Relaxed structures from a DFT study of an O vacancy holding one H in amorphous In-Ga-Zn oxide (In:Ga:Zn = 1:2:1)

They can include metastable forms and reference structures, such as a clean host or a free molecule. Learned potentials proposed many of the starting structures, and made any amorphous part.

A periodic cell (Ga36HIn18O98Zn18, charge +1), relaxed in r2SCAN:
171
Lattice="12.8322 0 0 0 12.8322 0 0 0 12.8322" pbc="T T T"
Zn 7.626 1.514 0.046
Ga 2.236 12.129 0.054
Zn 2.251 2.291 0.15
O 6.719 7.98 0.218
O 11.755 9.149 0.153
O 0.511 11.477 0.254
O 8.746 10.167 0.378
O 10.682 12.488 0.418
O 9.477 7.123 0.481
O 5.911 10.374 0.664
O 7.71 12.527 0.681
O 4.664 0.221 0.75
O 12.428 6.364 0.768
O 4.24 8.162 0.91
O 6.412 2.744 1.014
Ga 10.121 2.899 1.039
O 1.661 7.719 1.043
O 3.11 10.752 1.013
O 1.589 3.755 1.126
O 4.369 5.324 1.059
In 12.477 0.294 1.322
O 1.733 0.714 1.394
Ga 7.379 9.436 1.395
Ga 9.285 11.811 1.406
O 11.758 2.296 1.566
O 7.367 5.557 1.602
Ga 4.738 11.42 1.6
Ga 2.492 9.195 1.839
Zn 5.106 1.663 2.021
In 5.61 6.855 1.992
Ga 11.936 9.571 1.992
Ga 0.147 3.51 2.209
Ga 7.328 3.814 2.212
Zn 3.21 4.278 2.269
Zn 8.852 6.644 2.382
O 9.011 3.073 2.507
O 10.635 10.816 2.48
O 0.828 9.773 2.648
In 0.331 6.627 2.733
O 7.367 8.082 2.761
O 8.85 0.254 2.883
O 3.729 2.565 2.946
O 11.513 8.034 2.937
O 7.615 10.628 2.914
O 12.12 4.847 3.072
Zn 2.226 1.361 3.167
O 12.38 0.095 3.39
O 2.071 5.395 3.441
O 4.826 11.091 3.418
O 3.229 8.723 3.496
O 5.97 0.792 3.681
Ga 7.36 12.32 3.68
O 0.721 2.583 3.841
O 6.491 3.765 3.829
O 4.855 6.193 3.825
Ga 9.325 1.698 3.939
O 9.689 6.239 4.031
Ga 11.225 11.632 4.042
Ga 7.582 9.282 4.223
Zn 3.03 6.897 4.322
Zn 10.739 4.654 4.489
Ga 10.529 7.846 4.471
Ga 12.163 1.468 4.633
O 10.748 2.661 4.642
Zn 0.831 9.346 4.562
Ga 4.383 9.563 4.63
O 2.451 0.281 4.752
O 0.932 7.368 4.847
Ga 5.852 5.144 4.93
In 4.415 12.568 4.885
O 10.316 0.066 5.011
O 9.155 8.958 5.04
O 11.882 10.247 4.985
Ga 6.221 2.219 5.057
In 1.314 4.231 5.059
O 8.028 1.864 5.26
O 6.101 9.127 5.321
O 7.467 11.673 5.402
O 12.406 5.061 5.89
O 6.63 6.407 6.047
O 3.839 7.939 5.996
O 4.016 10.785 5.966
O 5.63 3.711 6.131
O 12.747 0.823 6.245
O 11.301 7.855 6.165
O 5.132 1.088 6.258
Ga 1.74 0.843 6.355
O 2.758 5.26 6.389
O 2.059 2.678 6.473
O 9.422 4.476 6.533
Ga 12.799 6.802 6.471
O 1.256 9.781 6.497
In 9.182 12.148 6.547
Zn 8.996 2.662 6.762
Ga 5.564 7.72 6.788
Zn 6.737 10.543 6.875
Zn 9.499 8.72 6.97
In 12.121 10.011 7.034
Zn 8.133 5.763 7.106
Ga 2.857 6.952 7.245
Ga 2.677 10.643 7.203
Zn 11.144 4.509 7.39
Ga 2.868 3.855 7.585
O 8.655 10.4 7.616
O 2.292 12.415 7.623
O 9.372 1.045 7.696
O 11.087 11.697 7.777
Ga 5.953 3.541 7.942
O 1.18 7.057 7.912
Ga 5.383 0.612 8.058
In 11.574 0.868 8.105
O 11.862 2.932 8.093
O 8.674 7.378 8.12
O 6.259 8.899 8.104
O 4.413 6.828 8.245
O 5.919 11.724 8.155
O 6.702 1.899 8.364
O 11.669 6.034 8.439
O 6.944 4.945 8.506
O 11.071 9.059 8.559
O 4.282 3.55 8.659
O 3.254 9.839 8.78
O 1.787 4.136 9.161
Zn 5.138 10.334 9.202
O 0.617 1.136 9.277
Ga 0.344 2.927 9.377
Ga 7.553 8.307 9.36
In 9.967 10.662 9.399
O 4.212 0.731 9.492
In 10.356 7.251 9.515
In 8.331 1.141 9.632
In 2.274 0.019 9.727
O 8.866 3.18 9.678
In 0.401 5.841 9.796
Ga 7.847 4.637 10.048
Ga 4.824 6.91 10.008
O 10.616 1.198 10.098
O 8.693 12.008 10.31
Zn 3.461 3.976 10.384
O 6.575 7.2 10.428
O 9.04 8.884 10.445
Ga 2.556 9.506 10.487
O 9.125 5.871 10.62
O 12.405 3.958 10.685
O 11.515 11.318 10.754
In 10.482 3.227 10.948
O 6.029 10.087 10.894
O 4.222 5.596 11.097
O 3.917 8.325 11.062
O 2.542 11.24 11.066
O 6.729 0.819 11.204
O 11.645 6.97 11.195
O 0.887 9.059 11.162
O 1.527 6.462 11.382
Ga 11.129 0.184 11.53
In 4.698 1.054 11.527
O 2.522 0.799 11.743
O 6.971 4.545 11.659
Ga 12.627 10.393 11.837
In 7.292 11.511 11.771
H 12.462 0.997 12.01
O 3.962 2.968 11.967
In 7.761 6.38 12.237
Ga 5.285 9.001 12.301
O 9.451 1.98 12.433
Ga 0.342 7.575 12.363
Zn 9.844 8.859 12.356
Zn 5.365 4.159 12.616
Ga 10.905 6.058 12.701
In 3.155 6.599 12.673
O 10.301 4.376 12.778

A periodic cell (Ga36HIn18O98Zn18, charge +1), relaxed in HSE06:
171
Lattice="12.8322 0 0 0 12.8322 0 0 0 12.8322" pbc="T T T"
Zn 7.633 1.509 0.044
Ga 2.207 12.121 0.046
Zn 2.263 2.276 0.162
O 6.718 7.995 0.212
O 11.757 9.148 0.16
O 0.486 11.476 0.256
O 8.749 10.159 0.398
O 10.685 12.503 0.423
O 9.462 7.112 0.474
O 5.896 10.365 0.7
O 7.727 12.512 0.657
O 4.682 0.222 0.753
O 12.414 6.382 0.784
O 4.242 8.142 0.887
O 6.423 2.746 1.019
Ga 10.13 2.907 1.044
O 4.35 5.331 1.046
O 1.659 7.727 1.043
O 3.101 10.751 0.995
O 1.577 3.74 1.13
In 12.47 0.292 1.335
O 1.715 0.701 1.39
Ga 7.369 9.447 1.402
Ga 9.292 11.805 1.396
O 11.759 2.293 1.575
O 7.343 5.554 1.604
Ga 4.721 11.425 1.601
Ga 2.476 9.205 1.844
Zn 5.126 1.654 2.032
In 5.596 6.849 1.978
Ga 11.943 9.571 1.992
Ga 0.147 3.501 2.219
Ga 7.326 3.816 2.219
Zn 3.195 4.281 2.26
Zn 8.822 6.644 2.372
O 9.008 3.07 2.499
O 10.648 10.82 2.478
In 0.328 6.618 2.737
O 0.829 9.795 2.654
O 7.346 8.079 2.751
O 8.843 0.24 2.879
O 3.718 2.557 2.905
O 7.603 10.617 2.941
O 11.541 8.047 2.961
O 12.128 4.844 3.075
Zn 2.221 1.363 3.163
O 12.375 0.096 3.395
O 4.8 11.113 3.42
O 2.064 5.389 3.451
O 3.266 8.719 3.465
O 5.977 0.783 3.699
Ga 7.367 12.31 3.698
O 6.492 3.754 3.833
O 4.869 6.175 3.81
Ga 9.322 1.69 3.917
O 0.716 2.585 3.855
O 9.698 6.236 4
Ga 11.222 11.633 4.041
Ga 7.576 9.251 4.219
Zn 3.049 6.901 4.302
Zn 10.744 4.653 4.491
Ga 10.528 7.829 4.468
Ga 12.16 1.464 4.638
O 10.74 2.648 4.636
Zn 0.798 9.363 4.569
Ga 4.382 9.578 4.616
O 2.463 0.304 4.76
O 0.951 7.388 4.814
Ga 5.854 5.134 4.929
In 4.412 12.572 4.899
O 10.312 0.06 5.006
O 9.142 8.92 5.036
O 11.864 10.264 5.012
Ga 6.235 2.208 5.067
In 1.328 4.224 5.065
O 8.042 1.87 5.247
O 6.095 9.135 5.316
O 7.481 11.703 5.425
O 12.439 5.076 5.888
O 3.984 10.786 5.947
O 3.843 7.928 5.985
O 5.659 3.701 6.135
O 6.621 6.397 6.051
O 11.318 7.839 6.149
O 12.743 0.832 6.252
O 5.14 1.081 6.266
Ga 1.735 0.848 6.357
O 2.77 5.248 6.391
Ga 0.009 6.826 6.421
O 2.054 2.681 6.482
O 9.466 4.487 6.524
O 1.238 9.804 6.511
In 9.197 12.165 6.553
Zn 9.062 2.663 6.706
Ga 5.564 7.725 6.778
Zn 6.765 10.547 6.88
Zn 9.522 8.717 6.965
Zn 8.139 5.746 7.098
In 12.122 10.039 7.051
Ga 2.867 6.941 7.235
Ga 2.67 10.653 7.206
Zn 11.187 4.534 7.396
Ga 2.864 3.854 7.591
O 8.685 10.411 7.594
O 2.288 12.424 7.625
O 9.387 1.059 7.693
O 11.098 11.71 7.8
Ga 5.961 3.525 7.945
O 1.186 7.048 7.88
Ga 5.381 0.599 8.066
In 11.579 0.873 8.119
O 11.864 2.928 8.098
O 8.701 7.362 8.108
O 6.284 8.892 8.095
O 5.893 11.708 8.135
O 4.413 6.853 8.244
O 6.694 1.882 8.384
O 6.98 4.906 8.506
O 11.673 6.02 8.503
O 11.059 9.065 8.54
O 4.287 3.552 8.649
O 3.246 9.851 8.78
O 1.786 4.132 9.163
Zn 5.145 10.319 9.2
O 0.621 1.135 9.285
Ga 7.576 8.267 9.331
Ga 0.349 2.923 9.372
In 9.955 10.663 9.392
O 4.214 0.712 9.504
In 10.367 7.257 9.523
In 8.335 1.146 9.622
In 2.276 0.027 9.726
O 8.873 3.169 9.74
In 0.397 5.819 9.826
Ga 4.807 6.942 10.008
O 10.617 1.177 10.111
Ga 7.859 4.633 10.065
O 8.655 12.002 10.265
Zn 3.486 3.987 10.379
O 6.555 7.238 10.422
O 9.038 8.887 10.426
Ga 2.536 9.512 10.475
O 9.094 5.91 10.617
O 12.41 3.931 10.69
O 11.486 11.289 10.773
O 5.965 10.155 10.936
In 10.504 3.19 10.97
O 2.439 11.241 11.043
O 4.196 5.627 11.082
O 3.905 8.351 11.054
O 6.725 0.825 11.206
O 11.632 6.973 11.212
O 0.876 9.044 11.16
O 1.509 6.453 11.399
Ga 11.151 0.163 11.533
In 4.701 1.051 11.533
O 6.947 4.588 11.654
O 2.545 0.781 11.751
Ga 12.631 10.382 11.835
In 7.284 11.532 11.753
H 12.481 0.988 12.005
O 3.973 2.961 11.956
In 7.742 6.409 12.219
Ga 5.276 9.017 12.312
Ga 0.333 7.575 12.374
Zn 9.84 8.855 12.363
O 9.457 1.988 12.452
Zn 5.366 4.15 12.633
Ga 10.899 6.06 12.71
In 3.149 6.61 12.665
O 10.33 4.37 12.772
